Relaxed point defects in SnSiGe6 (I-42m)

Each is one defect in a periodic cell, named by the atoms that it adds and removes. Nearby atoms may have rearranged, and its site needn't be the most stable one. Unless it was free, the lattice is the bulk crystal's, which may come from another functional.

One interstitial Sn atom (Ge36Si6Sn7, charge -4), relaxed in r2SCAN:
49
Lattice="2.879 -8.637 -5.7365 2.879 8.637 -5.7365 8.637 -2.879 5.7365" pbc="T T T"
Ge 5.776 -2.746 -8.712
Ge 4.318 -4.214 -7.402
Ge 4.42 1.308 -7.287
Ge 7.16 -1.346 -7.238
Si 5.718 -5.533 -5.775
Si 5.756 -0.06 -5.799
Sn 8.574 2.874 -5.754
Si 5.67 5.763 -5.799
Sn 8.583 -2.936 -5.689
Si 11.287 -0.016 -5.672
Ge 13.003 -4.189 -4.483
Ge 4.447 -7.017 -4.36
Ge 4.571 -1.629 -4.384
Ge 7.033 1.309 -4.268
Ge 4.378 4.419 -4.281
Ge 7.151 -4.516 -4.174
Ge 10.042 -1.364 -4.164
Ge 10.97 -6.701 -3.529
Ge 3.114 -0.306 -3.016
Ge 5.733 -8.612 -2.939
Ge 2.859 -5.789 -2.938
Ge 8.753 -5.809 -2.893
Ge 11.475 -2.945 -2.898
Ge 5.569 2.759 -2.889
Ge 11.406 2.829 -2.925
Ge 5.835 -2.995 -2.835
Ge 8.469 -0.074 -2.786
Ge 8.277 5.605 -2.841
Ge 1.267 2.093 -2.341
Ge 1.499 -1.591 -1.606
Ge 3.848 1.58 -1.621
Ge 7.257 -7.257 -1.507
Ge 4.156 -4.235 -1.497
Ge 9.883 1.514 -1.463
Ge 9.486 -10.095 -1.429
Ge 9.762 -4.073 -1.389
Ge 7.099 4.018 -1.412
Ge 6.978 -1.397 -1.298
Sn 11.367 -5.713 -0.073
Sn 11.568 0.004 -0.107
Si 8.43 -2.658 0.15
Sn 5.613 0.461 0.139
Si 8.654 2.902 0.055
Ge 10.358 -1.813 1.266
Ge 4.172 -1.473 1.33
Ge 9.907 -7.325 1.424
Ge 7.145 -4.189 1.522
Sn 7.539 -0.594 2.033
Sn 8.747 -2.59 5.363

One interstitial Sn atom (Ge36Si6Sn7, charge +1, atomic moments summing to 0.5 μB), loosely relaxed in r2SCAN:
49
Lattice="2.879 -8.637 -5.7365 2.879 8.637 -5.7365 8.637 -2.879 5.7365" pbc="T T T"
Ge 5.618 -2.788 -8.619
Ge 7.067 -1.319 -7.274
Ge 4.263 1.241 -7.274
Ge 4.374 -4.415 -7.243
Si 5.786 -5.742 -5.845
Sn 8.616 -2.853 -5.844
Si 5.767 0.009 -5.766
Ge 5.788 2.82 -5.742
Ge 4.521 -7.213 -4.45
Ge 7.132 -4.409 -4.359
Ge 10.153 -1.329 -4.378
Ge 12.796 -4.394 -4.334
Ge 4.411 -1.34 -4.311
Ge 7.236 1.245 -4.185
Ge 4.345 4.515 -4.199
Ge 5.763 -8.681 -2.953
Sn 2.897 -5.763 -3.033
Ge 8.627 -5.769 -2.956
Ge 11.382 -2.929 -3.007
Ge 5.874 -2.805 -2.984
Ge 2.889 -0.006 -2.908
Ge 5.772 2.881 -2.916
Ge 8.766 -0.079 -2.834
Ge 7.283 -7.327 -1.585
Ge 9.986 -9.993 -1.512
Ge 9.929 -4.242 -1.537
Ge 4.395 -4.129 -1.515
Ge 1.548 -1.56 -1.522
Ge 7.322 -1.526 -1.477
Ge 4.241 1.532 -1.532
Ge 9.993 1.58 -1.508
Ge 7.289 4.246 -1.524
Si 8.614 -8.629 -0.112
Sn 11.509 -5.712 -0.086
Sn 5.757 0 -0.059
Si 8.604 2.875 -0.07
Sn 5.89 -5.801 -0.014
Si 2.908 -2.873 -0.039
Si 8.642 -2.896 -0.041
Sn 11.441 0.035 0.003
Ge 9.883 -7.187 1.31
Ge 4.256 -1.545 1.435
Ge 7.287 1.52 1.413
Ge 7.308 -4.2 1.469
Ge 9.972 -1.551 1.459
Ge 8.637 -5.736 2.814
Ge 5.762 -2.877 2.821
Ge 8.62 -0.007 2.818
Sn 8.629 -2.928 5.654

One interstitial Sn atom (Ge36Si6Sn7, charge -1, atomic moments summing to 0.5 μB), loosely relaxed in r2SCAN:
49
Lattice="2.879 -8.637 -5.7365 2.879 8.637 -5.7365 8.637 -2.879 5.7365" pbc="T T T"
Sn 5.727 -0.072 -11.366
Ge 5.692 2.853 -8.597
Ge 6.566 -3.416 -8.067
Ge 4.354 1.368 -7.156
Ge 7.275 -1.314 -7.102
Si 6.275 -5.154 -6.4
Ge 3.971 -5.508 -6.121
Si 5.757 -0.017 -5.79
Sn 8.806 -2.8 -5.611
Ge 12.464 -4.314 -4.411
Ge 7.23 1.276 -4.414
Ge 4.548 4.314 -4.405
Ge 7.179 -4.405 -4.316
Ge 4.395 -1.356 -4.325
Ge 4.378 -7.106 -4.217
Ge 10.247 -1.205 -4.196
Ge 5.887 2.77 -3.119
Ge 5.746 -2.911 -2.97
Ge 2.815 -0.003 -2.961
Ge 5.801 -8.634 -2.875
Ge 8.652 -5.76 -2.933
Ge 8.618 0.021 -2.878
Ge 11.455 2.904 -2.895
Ge 11.415 -2.792 -2.825
Sn 12.709 -6.22 -2.652
Ge 4.271 1.562 -1.712
Ge 7.147 4.252 -1.62
Ge 9.978 -10 -1.453
Ge 7.355 -7.282 -1.515
Ge 4.222 -4.234 -1.533
Ge 1.486 -1.513 -1.48
Ge 7.194 -1.51 -1.529
Ge 9.9 1.599 -1.471
Ge 9.867 -4.17 -1.449
Si 8.408 2.909 -0.154
Sn 5.807 -5.749 -0.101
Sn 11.517 -5.733 -0.09
Si 2.898 -2.867 -0.094
Sn 5.607 0.02 -0.137
Si 8.677 -8.582 -0.02
Si 8.507 -2.832 -0.038
Sn 11.43 0.052 -0.011
Ge 7.158 1.478 1.324
Ge 4.197 -1.522 1.419
Ge 9.922 -1.525 1.406
Ge 9.983 -7.222 1.461
Ge 7.225 -4.205 1.46
Ge 5.708 -2.85 2.835
Ge 8.605 0.007 2.796

One interstitial Sn atom (Ge36Si6Sn7, charge -3, atomic moments summing to 0.5 μB), loosely relaxed in r2SCAN:
49
Lattice="2.879 -8.637 -5.7365 2.879 8.637 -5.7365 8.637 -2.879 5.7365" pbc="T T T"
Sn 5.782 0.009 -11.382
Ge 5.713 2.845 -8.638
Ge 6.644 -3.337 -8.021
Ge 4.34 1.467 -7.09
Ge 7.324 -1.275 -7.01
Si 6.223 -5.126 -6.449
Ge 3.892 -5.486 -6.283
Si 5.744 0.017 -5.776
Sn 8.792 -2.82 -5.527
Ge 12.559 -4.206 -4.374
Ge 4.364 -1.374 -4.381
Ge 7.23 1.273 -4.381
Ge 4.606 4.348 -4.352
Ge 4.511 -7.016 -4.264
Ge 7.103 -4.449 -4.325
Ge 10.257 -1.198 -4.149
Sn 12.887 -6.394 -3.052
Ge 5.868 2.735 -3.084
Ge 5.709 -2.904 -2.989
Ge 2.784 -0.047 -2.981
Ge 5.781 -8.633 -2.854
Ge 8.615 -5.756 -2.946
Ge 11.456 2.849 -2.912
Ge 8.515 5.712 -2.892
Ge 11.457 -2.757 -2.773
Ge 8.611 0.018 -2.837
Ge 4.219 1.546 -1.718
Ge 7.087 4.225 -1.566
Ge 7.367 -7.303 -1.502
Ge 4.22 -4.246 -1.535
Ge 9.882 -4.19 -1.484
Ge 1.464 -1.54 -1.478
Ge 7.16 -1.517 -1.515
Ge 9.868 -10.121 -1.446
Ge 9.878 1.629 -1.438
Sn 11.636 -5.787 -0.305
Sn 5.805 -5.766 -0.096
Si 2.919 -2.862 -0.095
Si 8.498 -2.874 -0.052
Sn 5.616 0.073 -0.104
Si 8.446 2.994 -0.094
Si 8.686 -8.602 0
Sn 11.361 0.149 0.133
Ge 10.063 -7.182 1.392
Ge 9.862 -1.56 1.433
Ge 4.204 -1.509 1.434
Ge 7.202 1.52 1.372
Ge 7.217 -4.23 1.479
Ge 8.478 -0.105 2.866

One interstitial Ge atom (Ge37Si6Sn6, charge +2), relaxed in r2SCAN:
49
Lattice="2.879 -8.637 -5.7365 2.879 8.637 -5.7365 8.637 -2.879 5.7365" pbc="T T T"
Ge 5.84 -2.8 -8.623
Ge 8.715 -0.082 -8.473
Ge 5.756 2.881 -8.492
Ge 4.5 -4.32 -7.205
Ge 7.113 -1.347 -7.101
Ge 4.389 1.34 -7.118
Si 5.793 -5.764 -5.68
Ge 2.866 -5.747 -5.685
Sn 8.642 -2.892 -5.663
Sn 2.882 -2.769 -5.675
Si 5.764 0.015 -5.677
Si 11.504 -0.019 -5.671
Sn 2.878 2.895 -5.681
Sn 8.635 2.852 -5.679
Si 5.768 5.735 -5.706
Sn 2.887 8.538 -5.681
Ge 7.109 -4.409 -4.182
Ge 12.82 -4.415 -4.19
Ge 10.16 -1.355 -4.185
Ge 4.451 -1.326 -4.178
Ge 7.101 1.352 -4.196
Ge 4.434 4.398 -4.233
Ge 4.478 -7.19 -4.144
Ge 8.569 5.682 -2.887
Ge 8.627 -5.77 -2.805
Ge 5.779 -2.875 -2.807
Ge 11.51 -2.871 -2.798
Ge 2.89 0.006 -2.821
Ge 8.633 0.011 -2.814
Ge 5.756 2.882 -2.814
Ge 11.43 2.951 -2.744
Ge 9.929 -10.069 -1.486
Ge 7.315 -7.291 -1.385
Ge 4.267 -4.219 -1.404
Ge 9.945 -4.206 -1.424
Ge 1.57 -1.55 -1.435
Ge 7.291 -1.52 -1.411
Ge 4.231 1.526 -1.413
Ge 9.953 1.524 -1.378
Ge 7.266 4.214 -1.396
Si 8.626 -2.865 0.048
Sn 5.759 -0.002 0.047
Si 8.613 2.877 0.058
Ge 7.279 -4.226 1.495
Ge 4.224 -1.54 1.493
Ge 10.008 -1.548 1.504
Ge 7.258 1.543 1.521
Ge 9.911 -7.206 1.601
Ge 8.663 0.013 2.855

One interstitial Ge atom (Ge37Si6Sn6, charge -2), loosely relaxed in r2SCAN:
49
Lattice="2.879 -8.637 -5.7365 2.879 8.637 -5.7365 8.637 -2.879 5.7365" pbc="T T T"
Sn 5.789 0 -11.396
Ge 6.675 -3.48 -7.996
Ge 7.25 -1.28 -7.183
Ge 3.824 -4.518 -7.142
Ge 4.356 1.481 -7.056
Si 5.92 -5.282 -6.218
Si 5.749 -0.029 -5.804
Sn 8.767 -2.783 -5.681
Si 11.486 -0.02 -5.736
Sn 2.754 3.119 -5.489
Ge 4.565 -6.902 -4.485
Ge 7.234 1.189 -4.356
Ge 7.139 -4.336 -4.345
Ge 12.688 -4.302 -4.273
Ge 4.381 -1.35 -4.311
Ge 4.782 4.322 -4.313
Ge 10.259 -1.331 -4.147
Ge 5.743 -8.571 -2.985
Ge 5.884 2.636 -3.011
Ge 2.888 -5.83 -2.933
Ge 8.602 -5.732 -2.91
Ge 5.76 -2.876 -2.934
Ge 2.803 -0.038 -2.911
Ge 8.492 5.632 -2.899
Ge 8.668 -0.039 -2.838
Ge 11.425 2.838 -2.848
Ge 11.547 -2.816 -2.732
Ge 4.247 -4.25 -1.577
Ge 4.162 1.562 -1.608
Ge 7.301 -7.315 -1.522
Ge 9.883 -4.158 -1.467
Ge 1.479 -1.567 -1.465
Ge 7.188 -1.479 -1.463
Ge 7.111 4.143 -1.539
Ge 9.786 -10.214 -1.398
Ge 9.877 1.586 -1.407
Sn 5.759 -5.788 -0.08
Si 2.983 -2.873 -0.118
Si 8.526 -2.842 -0.011
Sn 5.661 0.101 -0.03
Si 8.504 2.981 -0.027
Sn 11.307 -5.684 0.098
Ge 4.225 -1.514 1.431
Ge 9.911 -7.321 1.531
Ge 7.233 -4.262 1.456
Ge 9.883 -1.538 1.49
Ge 7.258 1.551 1.468
Ge 10.381 2.153 2.231
Ge 8.294 -0.22 2.897

One interstitial Ge atom (Ge37Si6Sn6, charge -4), loosely relaxed in r2SCAN:
49
Lattice="2.879 -8.637 -5.7365 2.879 8.637 -5.7365 8.637 -2.879 5.7365" pbc="T T T"
Ge 5.778 -2.748 -8.709
Ge 4.327 -4.233 -7.426
Ge 4.438 1.323 -7.307
Ge 7.148 -1.341 -7.232
Si 5.699 -5.606 -5.857
Sn 2.949 2.903 -5.873
Si 5.749 -0.04 -5.793
Sn 8.576 2.903 -5.761
Sn 8.577 -2.95 -5.705
Si 11.286 0.003 -5.695
Ge 4.419 -7.027 -4.381
Ge 12.938 -4.245 -4.445
Ge 4.53 -1.557 -4.342
Ge 7.045 1.334 -4.276
Ge 4.387 4.426 -4.287
Ge 7.106 -4.53 -4.218
Ge 10.036 -1.36 -4.187
Ge 10.922 -6.871 -3.503
Ge 2.866 -5.759 -2.955
Ge 3.04 -0.228 -2.999
Ge 5.711 -8.599 -2.937
Ge 8.731 -5.818 -2.931
Ge 5.843 -2.957 -2.85
Ge 11.465 -2.927 -2.893
Ge 5.579 2.77 -2.883
Ge 11.408 2.854 -2.929
Ge 8.483 -0.058 -2.797
Ge 8.303 5.629 -2.84
Ge 1.469 -1.555 -1.582
Ge 9.51 -10.027 -1.491
Ge 7.237 -7.236 -1.515
Ge 4.163 -4.203 -1.508
Ge 4.023 1.465 -1.519
Ge 9.888 1.531 -1.476
Ge 9.787 -4.114 -1.415
Ge 7.132 4.022 -1.423
Ge 7.027 -1.394 -1.285
Sn 11.404 -5.714 -0.077
Si 2.797 -2.849 -0.067
Si 8.494 -2.702 0.095
Si 8.616 2.831 0.084
Sn 5.738 0.41 0.273
Ge 10.342 -1.747 1.25
Ge 9.904 -7.3 1.411
Ge 4.165 -1.471 1.359
Ge 7.163 -4.16 1.51
Ge 7.59 -0.646 2.123
Ge 9.764 -0.797 3.375
Sn 8.647 -2.635 5.429

One interstitial Ge atom (Ge37Si6Sn6, charge -1, atomic moments summing to 0.5 μB), loosely relaxed in r2SCAN:
49
Lattice="2.879 -8.637 -5.7365 2.879 8.637 -5.7365 8.637 -2.879 5.7365" pbc="T T T"
Ge 6.698 -3.555 -7.727
Ge 4.199 -4.459 -7.217
Ge 7.205 -1.259 -7.15
Ge 4.42 1.361 -7.183
Si 5.738 -5.686 -5.832
Si 5.76 0 -5.754
Si 11.481 -0.001 -5.756
Sn 8.606 2.873 -5.763
Sn 14.361 -2.855 -5.743
Sn 8.731 -2.822 -5.662
Ge 4.423 -7.068 -4.317
Ge 7.073 -4.363 -4.294
Ge 12.685 -4.271 -4.339
Ge 4.38 -1.332 -4.289
Ge 7.141 1.287 -4.289
Ge 4.488 4.338 -4.319
Ge 10.221 -1.293 -4.177
Ge 5.785 2.774 -2.957
Ge 5.756 -8.595 -2.903
Ge 2.865 -5.764 -2.904
Ge 8.588 -5.727 -2.897
Ge 5.719 -2.865 -2.878
Ge 2.813 0.002 -2.906
Ge 8.633 -0.001 -2.867
Ge 11.465 2.868 -2.901
Ge 8.544 5.706 -2.899
Ge 11.502 -2.826 -2.815
Ge 9.861 -10.059 -1.479
Ge 7.277 -7.271 -1.485
Ge 4.19 -4.226 -1.482
Ge 9.934 -4.199 -1.48
Ge 1.468 -1.528 -1.487
Ge 7.231 -1.499 -1.468
Ge 4.173 1.547 -1.533
Ge 9.928 1.563 -1.458
Ge 7.175 4.194 -1.527
Si 8.532 2.942 -0.067
Sn 11.454 -5.718 -0.004
Si 2.846 -2.862 -0.045
Si 8.573 -2.868 -0.029
Sn 5.682 0.035 -0.027
Sn 11.462 0.005 -0.009
Ge 7.241 -4.228 1.446
Ge 4.188 -1.522 1.446
Ge 7.217 1.578 1.426
Ge 9.951 -7.293 1.454
Ge 9.9 -1.524 1.46
Ge 10.542 2.158 1.935
Ge 8.444 -0.057 2.843

One interstitial Ge atom (Ge37Si6Sn6, charge -3, atomic moments summing to 0.5 μB), loosely relaxed in r2SCAN:
49
Lattice="2.879 -8.637 -5.7365 2.879 8.637 -5.7365 8.637 -2.879 5.7365" pbc="T T T"
Ge 5.766 -2.727 -8.721
Ge 4.279 -4.206 -7.47
Ge 4.429 1.336 -7.295
Ge 7.13 -1.324 -7.236
Si 5.663 -5.62 -5.882
Sn 2.95 2.91 -5.857
Si 5.743 -0.027 -5.788
Sn 8.583 2.901 -5.764
Sn 8.567 -2.919 -5.706
Si 11.305 0.005 -5.71
Ge 4.403 -7.03 -4.375
Ge 12.918 -4.239 -4.443
Ge 7.083 -4.51 -4.256
Ge 4.536 -1.541 -4.332
Ge 7.049 1.341 -4.28
Ge 4.383 4.435 -4.283
Ge 10.049 -1.348 -4.199
Ge 10.822 -6.898 -3.6
Ge 3.058 -0.233 -2.951
Ge 5.71 -8.594 -2.934
Ge 2.865 -5.756 -2.946
Ge 8.703 -5.782 -2.927
Ge 5.84 -2.962 -2.858
Ge 11.466 -2.908 -2.891
Ge 5.6 2.781 -2.883
Ge 11.428 2.848 -2.93
Ge 8.502 -0.041 -2.814
Ge 8.305 5.61 -2.837
Ge 1.464 -1.556 -1.563
Ge 9.512 -10.049 -1.496
Ge 7.241 -7.238 -1.518
Ge 4.168 -4.206 -1.504
Ge 4.059 1.483 -1.487
Ge 9.905 1.528 -1.477
Ge 9.801 -4.111 -1.413
Ge 7.111 4.043 -1.41
Ge 7.1 -1.434 -1.316
Sn 11.411 -5.706 -0.074
Si 2.798 -2.859 -0.063
Si 8.524 -2.708 0.139
Si 8.622 2.852 0.057
Sn 5.765 0.294 0.237
Ge 10.373 -1.732 1.304
Ge 9.917 -7.307 1.403
Ge 4.148 -1.492 1.386
Ge 7.169 -4.179 1.517
Ge 7.6 -0.689 2.113
Ge 9.745 -0.786 3.424
Sn 8.635 -2.651 5.453

One interstitial Si atom (Ge36Si7Sn6, charge -2), loosely relaxed in r2SCAN:
49
Lattice="2.879 -8.637 -5.7365 2.879 8.637 -5.7365 8.637 -2.879 5.7365" pbc="T T T"
Sn 5.783 -0.025 -11.396
Ge 5.762 2.8 -8.647
Ge 6.674 -3.479 -7.995
Ge 3.833 -4.504 -7.204
Ge 7.238 -1.264 -7.197
Ge 4.315 1.53 -7.008
Si 5.872 -5.338 -6.181
Si 5.74 -0.011 -5.815
Sn 8.755 -2.771 -5.699
Si 11.482 -0.024 -5.73
Ge 4.54 -6.917 -4.479
Ge 7.141 -4.337 -4.363
Ge 7.238 1.184 -4.352
Ge 12.689 -4.337 -4.262
Ge 4.385 -1.357 -4.33
Ge 4.812 4.333 -4.31
Ge 10.264 -1.355 -4.148
Si 1.787 5.078 -3.463
Ge 5.75 -8.567 -2.99
Ge 5.892 2.641 -3.005
Ge 8.606 -5.734 -2.919
Ge 5.765 -2.879 -2.948
Ge 2.809 -0.043 -2.925
Ge 11.44 2.838 -2.858
Ge 8.504 5.629 -2.895
Ge 8.682 -0.047 -2.841
Ge 11.57 -2.816 -2.718
Ge 4.26 -4.249 -1.582
Ge 4.159 1.562 -1.616
Ge 7.308 -7.314 -1.526
Ge 9.89 -4.162 -1.478
Ge 1.488 -1.569 -1.472
Ge 7.196 -1.484 -1.475
Ge 7.114 4.151 -1.531
Ge 9.788 -10.213 -1.387
Ge 9.877 1.597 -1.424
Sn 5.764 -5.792 -0.079
Si 2.994 -2.873 -0.126
Si 8.531 -2.847 -0.023
Sn 5.659 0.087 -0.049
Si 8.502 2.968 -0.028
Sn 11.31 -5.7 0.08
Sn 11.306 0.36 0.368
Ge 4.23 -1.519 1.432
Ge 9.922 -7.33 1.528
Ge 7.242 -4.262 1.451
Ge 9.874 -1.546 1.49
Ge 7.246 1.531 1.455
Ge 8.283 -0.236 2.89

One interstitial Si atom (Ge36Si7Sn6, charge -4), loosely relaxed in r2SCAN:
49
Lattice="2.879 -8.637 -5.7365 2.879 8.637 -5.7365 8.637 -2.879 5.7365" pbc="T T T"
Ge 5.729 2.904 -8.591
Ge 5.791 -2.874 -8.528
Ge 8.56 -0.061 -8.508
Ge 4.436 -4.483 -7.199
Ge 4.231 1.436 -7.24
Ge 7.081 -1.409 -7.002
Sn 8.738 -3.306 -6.074
Si 5.508 -0.007 -5.868
Sn 14.327 -2.928 -5.673
Si 11.471 -0.063 -5.745
Sn 8.522 2.928 -5.656
Si 5.787 5.669 -5.701
Si 5.739 -5.761 -5.642
Sn 3.053 2.822 -5.385
Ge 10.071 -1.596 -4.521
Ge 6.807 1.325 -4.42
Ge 4.377 -7.148 -4.209
Ge 7.031 -4.278 -4.238
Ge 4.407 -1.42 -4.228
Ge 12.84 -4.368 -4.059
Ge 4.561 4.45 -4.035
Ge 9.95 -6.969 -3.898
Ge 8.269 -0.373 -3.378
Ge 11.38 -2.803 -2.881
Ge 8.684 5.681 -2.874
Ge 5.789 2.783 -2.754
Ge 8.372 -5.628 -2.701
Ge 5.964 -2.632 -2.733
Ge 2.975 -0.17 -2.675
Ge 9.591 1.743 -2.635
Ge 7.954 3.52 -1.864
Ge 4.28 -4.148 -1.564
Ge 9.97 -10.009 -1.447
Ge 9.906 -4.161 -1.432
Ge 1.481 -1.638 -1.359
Ge 7.169 -7.294 -1.34
Ge 4.233 1.481 -1.294
Ge 7.979 -0.712 -0.949
Si 9.549 1.046 -0.403
Sn 11.539 -5.744 -0.091
Si 8.813 -2.684 0.056
Sn 5.786 0.054 0.223
Si 8.471 2.93 0.414
Ge 7.382 -4.072 1.328
Ge 10.048 -7.317 1.356
Ge 4.205 -1.576 1.552
Ge 10.166 -1.653 1.744
Ge 8.753 -5.692 2.629
Ge 8.621 -0.043 2.852

One interstitial Si atom (Ge36Si7Sn6, charge -3, atomic moments summing to 0.4 μB), relaxed in r2SCAN:
49
Lattice="2.879 -8.637 -5.7365 2.879 8.637 -5.7365 8.637 -2.879 5.7365" pbc="T T T"
Ge 5.714 2.883 -8.588
Ge 5.794 -2.879 -8.523
Ge 8.573 -0.056 -8.532
Ge 4.443 -4.457 -7.175
Ge 4.244 1.401 -7.232
Ge 7.098 -1.409 -7.037
Sn 8.69 -3.295 -6.044
Si 5.531 -0.045 -5.857
Si 11.463 -0.065 -5.754
Sn 14.329 -2.937 -5.676
Sn 8.511 2.931 -5.687
Si 5.767 5.659 -5.703
Si 5.74 -5.761 -5.634
Sn 3.054 2.774 -5.372
Ge 10.064 -1.597 -4.532
Ge 6.826 1.319 -4.441
Ge 4.368 -7.151 -4.214
Ge 7.011 -4.289 -4.204
Ge 4.406 -1.428 -4.205
Ge 12.841 -4.378 -4.065
Ge 4.547 4.425 -4.044
Ge 9.942 -7.022 -3.91
Ge 8.503 -0.117 -3.389
Ge 11.375 -2.82 -2.877
Ge 8.681 5.695 -2.873
Ge 5.798 2.774 -2.758
Ge 8.383 -5.665 -2.705
Ge 5.925 -2.666 -2.679
Ge 2.944 -0.146 -2.683
Ge 9.636 1.891 -2.53
Ge 7.902 3.588 -1.784
Ge 4.242 -4.162 -1.561
Ge 9.977 -10.013 -1.44
Ge 9.911 -4.192 -1.435
Ge 1.482 -1.632 -1.363
Ge 7.161 -7.302 -1.346
Ge 4.222 1.492 -1.309
Ge 7.964 -0.736 -1.054
Si 9.564 0.995 -0.388
Sn 11.533 -5.746 -0.063
Si 8.785 -2.694 0.007
Sn 5.784 0.04 0.171
Si 8.51 2.862 0.438
Ge 7.35 -4.064 1.304
Ge 10.038 -7.339 1.359
Ge 4.206 -1.584 1.529
Ge 10.098 -1.66 1.728
Ge 8.782 -5.646 2.589
Ge 8.629 -0.023 2.906

Ge in place of one Si atom (Ge37Si5Sn6, charge -2), relaxed in r2SCAN:
48
Lattice="2.879 -8.637 -5.7365 2.879 8.637 -5.7365 8.637 -2.879 5.7365" pbc="T T T"
Ge 5.797 -2.921 -8.659
Ge 7.17 -1.395 -7.294
Ge 4.361 1.398 -7.279
Ge 4.412 -4.388 -7.189
Ge 5.014 -0.755 -6.426
Sn 8.635 -2.868 -5.764
Si 11.488 0 -5.762
Si 5.754 -5.746 -5.736
Sn 14.354 -2.904 -5.719
Sn 2.887 -2.843 -5.715
Sn 2.903 2.871 -5.734
Sn 8.524 2.753 -5.609
Ge 6.845 1.062 -4.402
Ge 4.406 -7.11 -4.28
Ge 7.094 -4.381 -4.263
Ge 10.103 -1.312 -4.299
Ge 4.455 4.362 -4.28
Ge 12.833 -4.424 -4.216
Ge 4.405 -1.339 -4.128
Ge 5.801 -8.632 -2.903
Ge 2.878 -5.728 -2.902
Ge 8.626 -5.736 -2.862
Ge 11.459 -2.824 -2.918
Ge 8.609 0.087 -2.921
Ge 5.846 2.83 -2.941
Ge 11.506 2.863 -2.859
Ge 8.638 5.738 -2.874
Ge 5.785 -2.877 -2.794
Ge 2.878 0.018 -2.786
Ge 9.979 -9.985 -1.468
Ge 9.977 -4.197 -1.465
Ge 7.367 -1.501 -1.464
Ge 4.255 1.593 -1.459
Ge 7.271 4.217 -1.457
Ge 7.261 -7.248 -1.445
Ge 4.268 -4.269 -1.436
Ge 1.512 -1.536 -1.438
Ge 9.99 1.513 -1.431
Si 2.891 -2.901 -0.022
Si 8.632 -2.889 0.009
Sn 5.776 0.003 -0.036
Si 8.642 2.882 -0.003
Ge 9.959 -7.284 1.436
Ge 4.252 -1.535 1.438
Ge 7.264 -4.267 1.454
Ge 10.002 -1.549 1.482
Ge 7.283 1.535 1.475
Ge 8.653 0.001 2.869

Ge in place of one Si atom (Ge37Si5Sn6, charge -4), loosely relaxed in r2SCAN:
48
Lattice="2.879 -8.637 -5.7365 2.879 8.637 -5.7365 8.637 -2.879 5.7365" pbc="T T T"
Ge 5.829 -3 -8.733
Ge 7.196 -1.41 -7.425
Ge 4.347 1.353 -7.354
Ge 4.407 -4.365 -7.165
Ge 5.02 -0.84 -6.655
Sn 8.584 -2.863 -5.791
Sn 2.897 2.79 -5.752
Si 5.761 5.728 -5.751
Si 5.744 -5.731 -5.734
Sn 14.364 -2.908 -5.692
Sn 2.989 -2.718 -5.616
Sn 8.48 2.728 -5.581
Ge 4.405 -7.092 -4.274
Ge 10.049 -1.282 -4.327
Ge 6.77 0.967 -4.335
Ge 4.485 4.278 -4.307
Ge 7.086 -4.386 -4.247
Ge 4.713 -1.017 -4.15
Ge 12.86 -4.367 -4.118
Ge 5.835 -8.625 -2.956
Ge 2.86 -5.715 -2.909
Ge 8.621 -5.725 -2.856
Ge 5.778 -2.867 -2.854
Ge 11.337 -2.798 -2.944
Ge 8.588 0.057 -2.894
Ge 5.84 2.78 -2.907
Ge 8.626 5.74 -2.859
Ge 2.857 -0.018 -2.808
Ge 11.491 2.842 -2.841
Ge 9.985 -9.985 -1.452
Ge 7.365 -1.562 -1.458
Ge 7.258 -7.247 -1.442
Ge 4.269 -4.253 -1.439
Ge 9.956 -4.207 -1.421
Ge 1.489 -1.547 -1.418
Ge 9.974 1.507 -1.391
Ge 4.196 1.577 -1.449
Ge 7.279 4.207 -1.431
Sn 5.805 0.02 -0.063
Si 8.619 -8.624 -0.017
Si 8.618 -2.911 0.045
Si 8.672 2.924 0.057
Ge 9.971 -7.243 1.421
Ge 4.29 -1.53 1.414
Ge 7.232 -4.288 1.483
Ge 9.971 -1.567 1.538
Ge 7.282 1.558 1.501
Ge 8.651 0.017 2.881

Ge in place of one Si atom (Ge37Si5Sn6, charge -6), loosely relaxed in r2SCAN:
48
Lattice="2.879 -8.637 -5.7365 2.879 8.637 -5.7365 8.637 -2.879 5.7365" pbc="T T T"
Ge 5.685 2.817 -8.674
Ge 8.57 -0.197 -8.58
Ge 5.932 -2.711 -8.238
Ge 4.204 1.277 -7.381
Ge 4.349 -4.429 -7.206
Ge 5.112 -0.789 -6.509
Sn 8.268 -2.724 -6.177
Ge 7.444 -0.039 -6.25
Sn 8.48 2.638 -5.798
Si 5.774 5.673 -5.776
Si 5.632 -5.777 -5.701
Sn 3.023 -2.724 -5.655
Sn 2.975 2.798 -5.651
Ge 9.954 -1.406 -4.527
Ge 7.098 -4.372 -4.398
Ge 4.393 -7.194 -4.237
Ge 4.413 4.442 -4.193
Ge 12.849 -4.501 -4.134
Ge 5.028 -0.695 -4.019
Ge 6.934 1.045 -3.918
Ge 11.301 -2.871 -3.092
Ge 8.634 -5.75 -3.011
Ge 5.796 -2.868 -2.966
Ge 8.609 5.669 -2.957
Ge 2.887 -0.076 -2.858
Ge 11.525 2.767 -2.88
Ge 8.767 -0.094 -2.771
Ge 5.719 2.871 -2.816
Ge 7.311 -7.305 -1.645
Ge 9.948 -10.055 -1.517
Ge 4.229 -4.259 -1.539
Ge 9.98 -4.294 -1.537
Ge 7.378 -1.66 -1.469
Ge 1.499 -1.591 -1.443
Ge 10.058 1.465 -1.356
Ge 4.113 1.561 -1.423
Ge 7.238 4.259 -1.429
Sn 5.794 -0.036 -0.17
Si 8.582 -8.678 -0.109
Si 8.631 -3.034 0.007
Si 8.661 2.904 -0.027
Sn 11.446 5.681 0.023
Ge 9.979 -7.307 1.333
Ge 7.215 -4.421 1.428
Ge 4.271 -1.53 1.364
Ge 7.288 1.496 1.365
Ge 9.975 -1.643 1.478
Ge 8.629 -0.042 2.826
